Relaxed structures: P63/mmc Ti2AlC(0001) on Pm-3m LaB6(111)

4 cells of Ti2AlC(0001) on 1 of LaB6(111), with [2-1-10] along [10-1]; the film is strained by −3.9% and −3.9% in the plane and +2.1% along its normal. The learned potential PET-MAD placed the film on the substrate, for up to three pairs of terminations. DFT then relaxed up to 6 Å on each side of the interface, with the rest of the substrate held and the rest of the film rigid, and the same atoms of each slab alone.

The interface (8 Al, 30 B, 8 C, 5 La and 16 Ti atoms), relaxed in r2SCAN+rVV10:
67
Lattice="5.8659 0 0 -2.9329 5.08 0 0 0 38.4" pbc="T T F"
B 0.809 0.465 7.23
B 5.06 0.463 7.236
B 2.936 4.149 7.232
La -0.007 3.385 7.641
B 2.072 1.197 7.962
B 3.797 1.196 7.963
B 2.934 2.686 7.958
B 2.933 0.692 9.444
B 2.064 2.196 9.441
B 3.8 2.195 9.443
La -2.93 5.074 9.999
B -0.881 2.88 10.418
B 0.879 2.88 10.418
B -0.002 4.404 10.42
B 0 2.37 11.863
B -0.881 3.895 11.863
B 0.881 3.895 11.863
La 2.933 1.693 12.341
B 0.001 1.016 12.825
B -2.054 4.572 12.827
B 2.053 4.571 12.825
B 0.885 0.51 14.257
B 4.982 0.51 14.254
B 2.934 4.058 14.257
La 0.002 3.385 14.895
B 2.058 1.188 15.239
B 3.812 1.186 15.24
B 2.933 2.704 15.239
B 2.936 0.659 16.698
B 2.042 2.208 16.699
B 3.829 2.208 16.699
La -2.927 5.077 16.925
B -0.887 2.874 17.749
B 0 4.41 17.749
B 0.892 2.872 17.75
Ti 2.925 1.698 19.267
Ti -0.003 1.704 19.646
Ti -1.462 4.23 19.649
Ti 1.455 4.229 19.646
C 1.488 0.863 20.763
C 4.37 0.863 20.763
C 2.929 3.359 20.763
C -0.004 3.388 20.851
Ti 2.93 0.029 21.971
Ti 5.862 0.001 21.968
Ti 1.487 2.528 21.968
Ti 4.373 2.527 21.971
Al -0.006 1.696 24.275
Al 2.927 1.696 24.275
Al -1.472 4.236 24.275
Al 1.461 4.236 24.275
Ti 2.928 0.002 26.557
Ti 5.861 0.002 26.557
Ti 1.462 2.542 26.557
Ti 4.395 2.542 26.557
C 1.462 0.848 27.738
C 4.395 0.848 27.738
C -0.005 3.388 27.738
C 2.928 3.388 27.738
Ti -0.005 1.694 28.928
Ti 2.928 1.694 28.928
Ti -1.471 4.234 28.928
Ti 1.462 4.234 28.928
Al 1.465 2.539 31.195
Al 4.398 2.539 31.195
Al -0.002 5.079 31.195
Al 2.931 5.079 31.195

The strained slab of P63/mmc Ti2AlC(0001) alone (8 Al, 8 C and 16 Ti atoms), relaxed in r2SCAN+rVV10:
32
Lattice="5.8659 0 0 -2.9329 5.08 0 0 0 25.6" pbc="T T F"
Ti -0.011 1.696 6.995
Ti 2.922 1.695 6.995
Ti -1.477 4.235 6.995
Ti 1.456 4.235 6.995
C 1.459 0.847 8.168
C 4.391 0.847 8.168
C -0.008 3.387 8.168
C 2.925 3.387 8.168
Ti 2.926 0 9.364
Ti 5.859 0 9.364
Ti 1.46 2.539 9.364
Ti 4.393 2.539 9.364
Al -0.009 1.695 11.667
Al 2.924 1.695 11.667
Al -1.475 4.235 11.667
Al 1.458 4.235 11.667
Ti 2.925 0 13.948
Ti 5.858 0 13.948
Ti 1.459 2.54 13.948
Ti 4.392 2.54 13.948
C 1.459 0.846 15.129
C 4.391 0.846 15.129
C -0.008 3.386 15.129
C 2.925 3.386 15.129
Ti -0.008 1.693 16.32
Ti 2.925 1.693 16.32
Ti -1.474 4.233 16.32
Ti 1.459 4.233 16.32
Al 1.462 2.537 18.586
Al 4.395 2.537 18.586
Al -0.005 5.077 18.586
Al 2.928 5.077 18.586
